Relaxed surfaces of Sr6V3Ge2O16 (I4/mmm)

Miller indices refer to the conventional cell with roughly a = 3.8 Å, c = 43.1 Å. A slab's termination, or an adsorbate's site, needn't be the most stable one. Unless it was free, the lattice is the bulk crystal's, which may come from another functional.

A (001) slab (2 Ge, 16 O, 6 Sr and 3 V atoms, net moment 0.9 μB), relaxed in RPBE:
27
Lattice="3.8975 0 0 0 3.8975 0 0 0 34.9362" pbc="T T F"
O 0 0 7.712
Sr 1.949 1.949 7.885
Ge 0 0 9.615
O 1.949 0 9.659
O 0 1.949 9.659
O 0 0 11.566
Sr 1.949 1.949 11.599
V 0 0 13.579
O 1.949 0 13.57
O 0 1.949 13.57
O 0 0 15.511
Sr 1.949 1.949 15.513
V 0 0 17.468
O 1.949 0 17.468
O 0 1.949 17.468
O 0 0 19.425
Sr 1.949 1.949 19.423
V 0 0 21.358
O 1.949 0 21.366
O 0 1.949 21.366
Sr 1.949 1.949 23.337
O 0 0 23.37
Ge 0 0 25.321
O 1.949 0 25.278
O 0 1.949 25.278
Sr 1.949 1.949 27.051
O 0 0 27.225

A (001) slab with H added as an adsorbate (4 Ge, 1 H, 32 O, 12 Sr and 6 V atoms, net moment 2.4 μB), relaxed in RPBE with the first 44 atoms held:
55
Lattice="3.8975 3.8975 0 -3.8975 3.8975 0 0 0 34.9362" pbc="T T F"
O 0 0 6.462
O 0 3.898 6.462
Sr -1.949 1.949 6.635
Sr 1.949 1.949 6.635
Ge 0 0 8.365
O 0 1.949 8.409
O -1.949 3.898 8.409
Ge 0 3.898 8.365
O 1.949 3.898 8.409
O 0 5.846 8.409
O 0 0 10.316
Sr -1.949 1.949 10.349
Sr 1.949 1.949 10.349
O 0 3.898 10.316
V 0 0 12.329
O 0 1.949 12.32
O -1.949 3.898 12.32
V 0 3.898 12.329
O 1.949 3.898 12.32
O 0 5.846 12.32
O 0 0 14.261
Sr -1.949 1.949 14.263
Sr 1.949 1.949 14.263
O 0 3.898 14.261
V 0 0 16.218
O 0 1.949 16.218
O -1.949 3.898 16.218
V 0 3.898 16.218
O 1.949 3.898 16.218
O 0 5.846 16.218
O 0 0 18.175
Sr -1.949 1.949 18.173
Sr 1.949 1.949 18.173
O 0 3.898 18.175
V 0 0 20.108
O 0 1.949 20.116
O -1.949 3.898 20.116
V 0 3.898 20.108
O 1.949 3.898 20.116
O 0 5.846 20.116
O 0 0 22.12
Sr -1.949 1.949 22.087
Sr 1.949 1.949 22.087
O 0 3.898 22.12
Ge 0 0 23.93
O 0 1.899 24.245
O -1.999 3.898 24.245
Ge 0 3.898 24.219
O 1.999 3.898 24.245
O 0 5.897 24.245
Sr -1.949 1.949 26
Sr 1.949 1.949 26
O 0 3.898 26.144
O 0 0 26.987
H 0 0 27.961

A (001) slab (4 Ge, 32 O, 12 Sr and 6 V atoms, net moment 2 μB), relaxed in RPBE with the first 44 atoms held:
54
Lattice="3.8975 3.8975 0 -3.8975 3.8975 0 0 0 34.9362" pbc="T T F"
O 0 0 6.462
O 0 3.898 6.462
Sr -1.949 1.949 6.635
Sr 1.949 1.949 6.635
Ge 0 0 8.365
O 0 1.949 8.409
O -1.949 3.898 8.409
Ge 0 3.898 8.365
O 1.949 3.898 8.409
O 0 5.846 8.409
O 0 0 10.316
Sr -1.949 1.949 10.349
Sr 1.949 1.949 10.349
O 0 3.898 10.316
V 0 0 12.329
O 0 1.949 12.32
O -1.949 3.898 12.32
V 0 3.898 12.329
O 1.949 3.898 12.32
O 0 5.846 12.32
O 0 0 14.261
Sr -1.949 1.949 14.263
Sr 1.949 1.949 14.263
O 0 3.898 14.261
V 0 0 16.218
O 0 1.949 16.218
O -1.949 3.898 16.218
V 0 3.898 16.218
O 1.949 3.898 16.218
O 0 5.846 16.218
O 0 0 18.175
Sr -1.949 1.949 18.173
Sr 1.949 1.949 18.173
O 0 3.898 18.175
V 0 0 20.108
O 0 1.949 20.116
O -1.949 3.898 20.116
V 0 3.898 20.108
O 1.949 3.898 20.116
O 0 5.846 20.116
O 0 0 22.12
Sr -1.949 1.949 22.087
Sr 1.949 1.949 22.087
O 0 3.898 22.12
O 0 1.949 24.032
O -1.949 3.898 24.032
O 1.949 3.898 24.032
O 0 5.847 24.032
Ge 0 0 24.075
Ge 0 3.898 24.074
Sr -1.949 1.949 25.806
Sr 1.949 1.949 25.806
O 0 0 25.98
O 0 3.898 25.978

A (001) slab with OH added as an adsorbate (4 Ge, 1 H, 33 O, 12 Sr and 6 V atoms, net moment 0.2 μB), relaxed in RPBE with the first 44 atoms held:
56
Lattice="3.8975 3.8975 0 -3.8975 3.8975 0 0 0 34.9362" pbc="T T F"
O 0 0 6.462
O 0 3.898 6.462
Sr -1.949 1.949 6.635
Sr 1.949 1.949 6.635
Ge 0 0 8.365
O 0 1.949 8.409
O -1.949 3.898 8.409
Ge 0 3.898 8.365
O 1.949 3.898 8.409
O 0 5.846 8.409
O 0 0 10.316
Sr -1.949 1.949 10.349
Sr 1.949 1.949 10.349
O 0 3.898 10.316
V 0 0 12.329
O 0 1.949 12.32
O -1.949 3.898 12.32
V 0 3.898 12.329
O 1.949 3.898 12.32
O 0 5.846 12.32
O 0 0 14.261
Sr -1.949 1.949 14.263
Sr 1.949 1.949 14.263
O 0 3.898 14.261
V 0 0 16.218
O 0 1.949 16.218
O -1.949 3.898 16.218
V 0 3.898 16.218
O 1.949 3.898 16.218
O 0 5.846 16.218
O 0 0 18.175
Sr -1.949 1.949 18.173
Sr 1.949 1.949 18.173
O 0 3.898 18.175
V 0 0 20.108
O 0 1.949 20.116
O -1.949 3.898 20.116
V 0 3.898 20.108
O 1.949 3.898 20.116
O 0 5.846 20.116
O 0 0 22.12
Sr -1.949 1.949 22.087
Sr 1.949 1.949 22.087
O 0 3.898 22.12
O 0 5.841 23.794
O -1.954 3.906 23.972
O 1.954 3.906 23.972
O 0 1.969 24.138
Ge 0 3.95 24.164
Ge 0 7.729 24.169
O 0 4.119 25.979
O 0 7.613 25.975
Sr -1.814 1.935 26.136
Sr 1.814 1.935 26.136
O 0 1.953 27.925
H 0 2.549 28.69

A (001) slab with OH added as an adsorbate (4 Ge, 1 H, 33 O, 12 Sr and 6 V atoms, net moment 0.3 μB), relaxed in RPBE with the first 44 atoms held:
56
Lattice="3.8975 3.8975 0 -3.8975 3.8975 0 0 0 34.9362" pbc="T T F"
O 0 0 6.462
O 0 3.898 6.462
Sr -1.949 1.949 6.635
Sr 1.949 1.949 6.635
Ge 0 0 8.365
O 0 1.949 8.409
O -1.949 3.898 8.409
Ge 0 3.898 8.365
O 1.949 3.898 8.409
O 0 5.846 8.409
O 0 0 10.316
Sr -1.949 1.949 10.349
Sr 1.949 1.949 10.349
O 0 3.898 10.316
V 0 0 12.329
O 0 1.949 12.32
O -1.949 3.898 12.32
V 0 3.898 12.329
O 1.949 3.898 12.32
O 0 5.846 12.32
O 0 0 14.261
Sr -1.949 1.949 14.263
Sr 1.949 1.949 14.263
O 0 3.898 14.261
V 0 0 16.218
O 0 1.949 16.218
O -1.949 3.898 16.218
V 0 3.898 16.218
O 1.949 3.898 16.218
O 0 5.846 16.218
O 0 0 18.175
Sr -1.949 1.949 18.173
Sr 1.949 1.949 18.173
O 0 3.898 18.175
V 0 0 20.108
O 0 1.949 20.116
O -1.949 3.898 20.116
V 0 3.898 20.108
O 1.949 3.898 20.116
O 0 5.846 20.116
O 0 0 22.12
Sr -1.949 1.949 22.087
Sr 1.949 1.949 22.087
O 0 3.898 22.12
O -0.254 1.949 23.996
O 1.949 3.672 23.995
O -1.949 4.123 23.995
O 0.254 5.846 23.996
Ge 0 0 24.178
Ge 0 3.897 24.178
O -0.001 0.001 26.003
O 0.001 3.898 26.002
Sr 1.947 5.846 26.001
Sr 1.947 1.948 26.199
O -1.944 5.842 28.522
H 1.954 1.956 29.489
